Relaxed structures from a DFT study of the aqueous equilibrium [Fe(C3H4N2)(H2O)5]²⁺ ⇌ [Fe(C3H4N2)(OH)(H2O)4]⁺ + H⁺; ligand, in any protonation state: imidazole

They can include metastable forms and fragments. Learned potentials proposed many of the starting structures.

A dissolved species (3 C, 1 Fe, 14 H, 2 N and 5 O atoms, charge +2, quintet), relaxed in B3LYP-D4 in a continuum of water:
25
pbc="F F F"
Fe 0.22 0.525 0.647
C -0.458 -2.413 -2.406
C 0.314 -1.768 -1.473
N -0.444 -0.784 -0.865
C -1.651 -0.833 -1.419
N -1.693 -1.804 -2.351
H -0.245 -3.232 -3.088
H 1.352 -1.944 -1.201
H -2.497 -0.195 -1.173
O -0.658 2.268 -0.315
O 0.884 1.862 2.237
O 1.175 -1.061 1.784
O 2.144 0.901 -0.33
O -1.647 0.264 1.753
H 2.123 -1.207 1.636
H 1.794 1.732 2.548
H 2.515 0.168 -0.847
H -1.886 0.987 2.355
H -1.048 2.953 0.253
H -1.728 -0.547 2.279
H 0.816 2.808 2.027
H 1.06 -1.056 2.748
H -2.505 -2.044 -2.918
H -0.121 2.744 -0.968
H 2.187 1.675 -0.915

A dissolved species (3 C, 1 Fe, 12 H, 2 N and 4 O atoms, charge +2, quintet), relaxed in B3LYP-D4 in a continuum of water:
22
pbc="F F F"
Fe -0.429 0.795 0.35
C 0.893 -2.982 -1.067
C -0.051 -2.145 -0.533
N 0.499 -0.88 -0.398
C 1.753 -0.955 -0.843
N 2.018 -2.207 -1.251
H 0.866 -4.036 -1.327
H -1.076 -2.358 -0.239
H 2.469 -0.137 -0.879
O 1.157 2.157 -0.122
O -0.187 1.337 2.356
O -1.662 1.93 -0.902
O -2.239 -0.173 1.001
H 1.021 2.838 -0.8
H 0.319 2.129 2.601
H -2.176 -0.798 1.741
H -2.624 1.946 -0.771
H 2.908 -2.525 -1.633
H 1.655 2.586 0.593
H -0.927 1.274 2.981
H -2.782 -0.617 0.329
H -1.405 2.822 -1.187

A dissolved species (3 C, 1 Fe, 14 H, 2 N and 5 O atoms, charge +2, quintet), relaxed in B3LYP-D4 in a continuum of water:
25
pbc="F F F"
Fe -0.472 -0.476 0.527
C 2.404 1.951 -1.548
C 2.023 1.093 -0.548
N 0.675 0.812 -0.686
C 0.25 1.488 -1.749
N 1.267 2.185 -2.291
H 3.36 2.407 -1.792
H 2.618 0.664 0.253
H -0.764 1.494 -2.141
O -1.676 -1.803 1.782
O 0.172 -2.239 -0.603
O 1.118 -0.816 1.958
O -2.229 -0.299 -0.737
O -1.208 1.161 1.774
H -3.086 -0.147 -0.308
H -2.468 -2.161 1.349
H 0.835 -2.803 -0.174
H -0.54 1.801 2.066
H 0.898 -0.774 2.903
H -2.389 -0.988 -1.403
H 1.668 -1.608 1.852
H -1.212 -2.575 2.145
H 1.201 2.782 -3.114
H -0.523 -2.846 -0.907
H -1.922 1.695 1.391

A dissolved species (3 C, 1 Fe, 12 H, 2 N and 4 O atoms, charge +2, quintet), relaxed in B3LYP-D4 in a continuum of water:
22
pbc="F F F"
Fe 0.581 -0.652 0.33
C -1.954 2.64 -0.551
C -1.123 1.933 0.277
N -0.664 0.814 -0.4
C -1.208 0.849 -1.616
N -1.99 1.936 -1.735
H -2.511 3.562 -0.409
H -0.825 2.146 1.3
H -1.056 0.119 -2.407
O 0.764 0.203 2.293
O -0.173 -2.371 1.249
O 0.656 -1.776 -1.501
O 2.637 -0.345 0.108
H 3.165 -0.841 -0.539
H 1.596 0.076 2.777
H -0.061 -3.234 0.817
H 1.484 -2.237 -1.714
H -2.519 2.19 -2.568
H 3.219 -0.157 0.861
H -0.016 -2.513 2.198
H 0.056 0.059 2.941
H -0.056 -2.401 -1.71

A dissolved species (3 C, 1 Fe, 14 H, 2 N and 5 O atoms, charge +2, quintet), relaxed in B3LYP-D4 in a continuum of water:
25
pbc="F F F"
Fe -0.602 0.004 0.658
C 2.534 -0.367 -2.278
C 2.05 -0.41 -0.995
N 0.708 -0.073 -1.006
C 0.388 0.169 -2.272
N 1.465 0 -3.066
H 3.52 -0.561 -2.693
H 2.571 -0.658 -0.074
H -0.592 0.462 -2.642
O -2.001 -1.415 -0.188
O -1.864 0.188 2.425
O -1.815 1.576 -0.237
O 0.3 -1.724 1.63
O 0.715 1.437 1.614
H 1.479 0.123 -4.077
H -2.854 -1.043 -0.462
H -2.217 -2.181 0.369
H -2.395 0.995 2.521
H -1.454 0.043 3.293
H -1.393 2.172 -0.875
H -2.319 2.149 0.362
H 1.205 -1.976 1.388
H 0.265 -1.769 2.599
H 0.64 1.506 2.58
H 1.664 1.352 1.428

A dissolved species (3 C, 1 Fe, 16 H, 2 N and 6 O atoms, charge +2, quintet), relaxed in B3LYP-D4 in a continuum of water:
28
pbc="F F F"
Fe 0.202 0.657 -0.427
C -1.621 -2.404 1.971
C -1.651 -1.423 1.012
N -0.389 -0.87 0.89
C 0.39 -1.506 1.759
N -0.321 -2.436 2.427
H -2.388 -3.067 2.362
H -2.488 -1.081 0.409
H 1.448 -1.321 1.926
O 0.855 1.975 -1.988
O -1.983 1.434 -0.767
O 2.209 1.086 0.705
O -0.174 2.3 1.025
O -0.815 -0.55 -2.144
O 1.886 -0.773 -1.195
H 0.048 -3.057 3.146
H 1.658 2.498 -1.837
H 0.204 2.591 -2.361
H -2.214 0.889 -1.538
H -2.043 2.351 -1.076
H 2.784 0.474 0.215
H 2.582 1.967 0.548
H -1.095 2.353 1.325
H 0.361 2.239 1.833
H -0.361 -0.457 -2.996
H -0.84 -1.506 -1.977
H 1.66 -1.713 -1.11
H 2.096 -0.65 -2.135

A dissolved species with 12 outer waters (3 C, 1 Fe, 38 H, 2 N and 17 O atoms, charge +2, quintet), relaxed in B3LYP-D4 in a continuum of water:
61
pbc="F F F"
Fe 0.541 0.449 -1.11
C 3.876 1.788 -3.485
C 3.282 0.993 -2.537
N 1.954 1.355 -2.411
C 1.747 2.35 -3.266
N 2.886 2.637 -3.93
H 4.89 1.827 -3.873
H 3.717 0.194 -1.942
H 0.807 2.872 -3.426
O -0.861 -0.432 0.246
O 0.998 -1.571 -1.848
O 2.01 0.34 0.504
O -1.07 0.57 -2.614
O -0.123 2.418 -0.391
H -1.939 0.857 -2.245
H -1.664 -0.762 -0.211
H 1.277 -2.242 -1.18
H 0.447 2.823 0.297
H 1.543 0.548 1.34
H -1.242 -0.333 -2.956
H 2.533 -0.466 0.711
H -0.579 -1.195 0.811
H 2.99 3.36 -4.639
H 0.182 -1.941 -2.253
H -1.014 2.375 0.031
O -3.036 0.475 2.775
H -2.318 0.517 3.426
H -3.048 -0.464 2.471
O -2.604 2.294 0.812
H -2.744 1.632 1.541
H -2.984 3.127 1.131
O 1.655 -3.435 0.061
H 1.974 -4.315 -0.187
H 2.37 -3.018 0.602
O 3.237 -1.89 1.604
H 2.723 -1.74 2.434
H 4.169 -1.948 1.86
O 1.237 3.473 1.813
H 2.207 3.508 1.835
H 0.944 4.344 2.123
O -0.332 -2.606 1.799
H 0.237 -2.26 2.524
H 0.284 -3.081 1.195
O -3.06 -2.146 1.86
H -2.121 -2.447 1.889
H -3.567 -2.795 2.371
O 0.283 1.008 2.666
H 0.536 1.943 2.5
H -0.43 0.81 2.034
O -3.512 1.14 -1.454
H -4.22 1.635 -1.892
H -3.284 1.645 -0.632
O -3.233 -1.539 -0.849
H -3.567 -0.626 -0.993
H -3.391 -1.78 0.09
O -1.486 -2.178 -2.851
H -2.163 -2.111 -2.135
H -1.838 -2.791 -3.513
O 1.396 -1.338 3.558
H 1.058 -0.429 3.381
H 1.44 -1.433 4.521

A dissolved species (3 C, 1 Fe, 11 H, 2 N and 4 O atoms, charge +1, quintet), relaxed in B3LYP-D4 in a continuum of water:
21
pbc="F F F"
Fe -0.604 -0.031 -1.091
C 1.621 0.657 2.521
C 1.533 0.359 1.185
N 0.199 0.31 0.819
C -0.505 0.574 1.916
N 0.322 0.79 2.958
H 2.472 0.783 3.185
H 2.331 0.176 0.47
H -1.589 0.619 1.987
O -2.278 -1.211 -0.176
O 0.075 -1.911 -1.84
O -1.821 1.132 -2.005
O 1.296 0.712 -1.993
H -1.403 1.805 -2.561
H -2.624 -1.93 -0.729
H 1.312 0.746 -2.962
H -0.56 -2.628 -1.999
H 1.591 1.589 -1.701
H 0.028 1.016 3.907
H -2.099 -1.622 0.685
H 0.703 -1.934 -2.579

A dissolved species (3 C, 1 Fe, 13 H, 2 N and 5 O atoms, charge +1, quintet), relaxed in B3LYP-D4 in a continuum of water:
24
pbc="F F F"
Fe -0.329 -0.79 0.357
C 2.037 1.133 -0.398
C 2.334 2.316 -1.031
N 1.133 2.793 -1.505
C 0.162 1.918 -1.161
N 0.678 0.898 -0.488
H 2.704 0.443 0.113
H 3.27 2.847 -1.182
H -0.887 2.054 -1.415
O -1.165 0.501 1.974
O 0.014 -1.995 -1.48
O 1.029 -1.72 1.429
O -2.213 -0.284 -0.648
O -1.518 -2.691 1.193
H 0.993 3.656 -2.027
H -1.429 0.045 2.789
H -0.573 1.214 2.264
H -0.08 -2.955 -1.377
H 0.886 -1.866 -1.886
H 1.323 -1.236 2.213
H -2.941 -0.024 -0.061
H -2.577 -0.976 -1.223
H -0.672 -2.79 1.677
H -2.179 -2.492 1.874

A dissolved species (3 C, 1 Fe, 9 H, 2 N and 3 O atoms, charge +1, quintet), relaxed in B3LYP-D4 in a continuum of water:
18
pbc="F F F"
Fe 0.649 -0.817 -0.867
C -2.445 0.257 1.824
C -1.874 -0.563 0.886
N -0.651 -0.031 0.511
C -0.488 1.091 1.21
N -1.551 1.291 2.009
H -3.385 0.201 2.365
H -2.252 -1.489 0.459
H 0.368 1.76 1.159
O 0.677 -2.56 -1.583
O 2.523 -0.18 -0.096
O 0.775 0.716 -2.336
H 1.357 -2.743 -2.249
H 0.144 0.709 -3.074
H 3.219 0.088 -0.718
H -1.669 2.078 2.646
H 1.642 0.91 -2.73
H 2.962 -0.719 0.582

A dissolved species (3 C, 1 Fe, 11 H, 2 N and 4 O atoms, charge +1, quintet), relaxed in B3LYP-D4 in a continuum of water:
21
pbc="F F F"
Fe -0.768 0.018 -1.044
C 0.471 0.569 3.024
C -0.467 0.385 2.04
N 0.171 0.315 0.813
C 1.471 0.45 1.054
N 1.686 0.604 2.376
H 0.386 0.676 4.102
H -1.548 0.303 2.129
H 2.266 0.437 0.311
O -1.933 -1.662 -0.115
O 0.238 -1.526 -2.122
O -2.36 0.88 -1.662
O 0.678 1.381 -2.042
H -2.213 1.676 -2.191
H -2.091 -2.426 -0.691
H 1.201 1.033 -2.782
H 0.693 -1.321 -2.954
H 1.302 1.897 -1.507
H 2.597 0.723 2.815
H -1.571 -2.035 0.704
H -0.209 -2.377 -2.257

A dissolved species (3 C, 1 Fe, 13 H, 2 N and 5 O atoms, charge +1, quintet), relaxed in B3LYP-D4 in a continuum of water:
24
pbc="F F F"
Fe -0.485 -0.415 -0.415
C 1.715 0.396 1.626
C 2.379 1.538 2.035
N 1.893 2.623 1.336
C 0.959 2.108 0.533
N 0.803 0.767 0.66
H 1.825 -0.638 1.947
H 3.167 1.639 2.782
H 0.366 2.699 -0.168
O -2.157 1.014 -0.48
O -1.913 -1.739 -1.405
O 0.921 -2.079 -0.717
O 0.058 0.358 -2.406
O -1.214 -1.376 1.461
H -2.778 0.96 0.264
H -1.888 1.946 -0.519
H -1.52 -2.457 -1.928
H -2.552 -1.309 -1.995
H 0.954 -2.72 0.011
H 1.844 -1.817 -0.865
H 0.275 1.304 -2.41
H 0.815 -0.077 -2.829
H -1.497 -0.754 2.15
H -1.969 -1.973 1.334

A dissolved species (3 C, 1 Fe, 11 H, 2 N and 4 O atoms, charge +1, quintet), relaxed in B3LYP-D4 in a continuum of water:
21
pbc="F F F"
Fe 0.16 0.248 0.675
C -0.435 -1.49 -3.097
C 0.213 -1.437 -1.88
N -0.329 -0.383 -1.168
C -1.274 0.145 -1.992
N -1.375 -0.483 -3.162
H -0.279 -2.188 -3.921
H 1.007 -2.06 -1.471
H -1.881 1.005 -1.703
O 1.994 -0.862 0.941
O 1.342 1.98 0.901
O -1.519 1.587 1.036
O -0.559 -0.787 2.367
H 2.078 -1.488 1.678
H 2.844 -0.396 0.89
H 0.953 2.803 1.238
H 2.235 1.924 1.278
H -1.602 2.35 0.442
H -2.399 1.179 1.055
H -1.22 -0.372 2.944
H 0.045 -1.275 2.949

A dissolved species with 12 outer waters (3 C, 1 Fe, 35 H, 2 N and 16 O atoms, charge +1, quintet), relaxed in B3LYP-D4 in a continuum of water:
57
pbc="F F F"
Fe 0.451 0.607 0.611
C 3.055 1.699 3.846
C 2.799 1.411 2.531
N 1.447 1.153 2.378
C 0.899 1.284 3.582
N 1.839 1.615 4.489
H 3.971 1.952 4.373
H 3.484 1.372 1.69
H -0.152 1.15 3.825
O -1.236 -0.177 1.79
O 1.086 -1.387 0.136
O -0.831 1.68 -0.429
O 2.168 1.196 -0.603
H -1.667 1.788 0.048
H -1.821 -0.75 1.234
H 2.311 0.616 -1.38
H 0.383 -2.025 -0.153
H 2.267 2.135 -0.901
H 1.671 1.774 5.48
H -0.982 -0.752 2.556
H 1.707 -1.369 -0.631
O -0.361 3.814 -1.859
H -0.848 4.562 -1.482
H -0.566 3.02 -1.262
O -0.707 -3.022 -1.054
H -0.55 -3.976 -1.108
H -0.531 -2.651 -1.956
O -0.582 -1.955 3.755
H -1.227 -2.606 3.396
H 0.299 -2.21 3.396
O 2.31 3.809 -1.326
H 1.359 3.921 -1.58
H 2.814 3.984 -2.135
O -1.66 0.483 -2.649
H -1.638 1.225 -3.298
H -1.312 0.894 -1.801
O -0.126 -1.604 -3.289
H -0.702 -0.803 -3.12
H -0.31 -1.886 -4.197
O -4.054 -0.363 -1.625
H -4.539 -0.882 -2.283
H -3.239 -0.045 -2.092
O 2.328 -0.994 -2.272
H 1.517 -1.237 -2.784
H 3.072 -1.444 -2.698
O -2.675 -3.416 2.617
H -2.542 -4.332 2.33
H -2.828 -2.909 1.788
O -2.779 -1.864 0.298
H -3.328 -1.366 -0.356
H -2.095 -2.326 -0.24
O -1.451 2.801 -4.177
H -0.76 2.766 -4.856
H -1.031 3.256 -3.406
O 1.924 -2.334 2.62
H 2.251 -3.241 2.531
H 1.717 -2.043 1.703

A dissolved species with 12 outer waters (3 C, 1 Fe, 37 H, 2 N and 17 O atoms, charge +1, quintet), relaxed in B3LYP-D4 in a continuum of water:
60
pbc="F F F"
Fe -0.253 0.417 -0.738
C 1.945 1.772 -2.56
C 2.222 2.91 -3.278
N 1.07 3.663 -3.235
C 0.149 2.989 -2.511
N 0.648 1.836 -2.087
H 2.587 0.919 -2.356
H 3.112 3.242 -3.806
H -0.853 3.364 -2.315
O -0.541 2.133 0.64
O -0.243 -1.079 -2.446
O 1.402 -0.216 0.232
O -2.259 1.002 -1.434
O -1.36 -1.239 0.338
H 0.93 4.571 -3.673
H -0.8 1.965 1.574
H 0.325 2.607 0.686
H -0.621 -1.928 -2.167
H 0.667 -1.305 -2.78
H 2.13 0.405 0.086
H -2.972 0.638 -0.869
H -2.436 0.709 -2.358
H -1.18 -1.392 1.298
H -2.325 -1.059 0.295
O 2.262 -2.533 -0.519
H 1.963 -1.618 -0.174
H 3.015 -2.804 0.026
O -3.137 -0.278 3.115
H -2.44 -0.978 3.149
H -3.733 -0.457 3.858
O 1.929 3.351 0.699
H 2.362 3.087 -0.127
H 2.416 2.865 1.411
O 2.269 -1.801 -3.123
H 2.292 -2.569 -3.713
H 2.418 -2.164 -2.213
O -0.226 -3.718 -0.298
H -0.734 -2.89 -0.147
H 0.702 -3.398 -0.395
O -2.128 0.144 -4.032
H -2.76 -0.503 -4.381
H -1.401 -0.392 -3.636
O 1.137 0.025 2.859
H 0.397 0.647 3.026
H 1.19 -0.07 1.857
O -0.334 -4.461 2.341
H 0.54 -4.775 2.618
H -0.249 -4.285 1.368
O -0.913 -1.858 2.974
H -0.081 -1.341 3.073
H -0.659 -2.805 2.85
O -3.934 -0.222 0.474
H -3.803 -0.208 1.453
H -4.732 -0.748 0.316
O -1.16 1.618 3.262
H -1.315 2.368 3.855
H -1.96 1.042 3.318
O 3.076 1.99 2.8
H 3.939 1.585 2.625
H 2.448 1.23 2.892
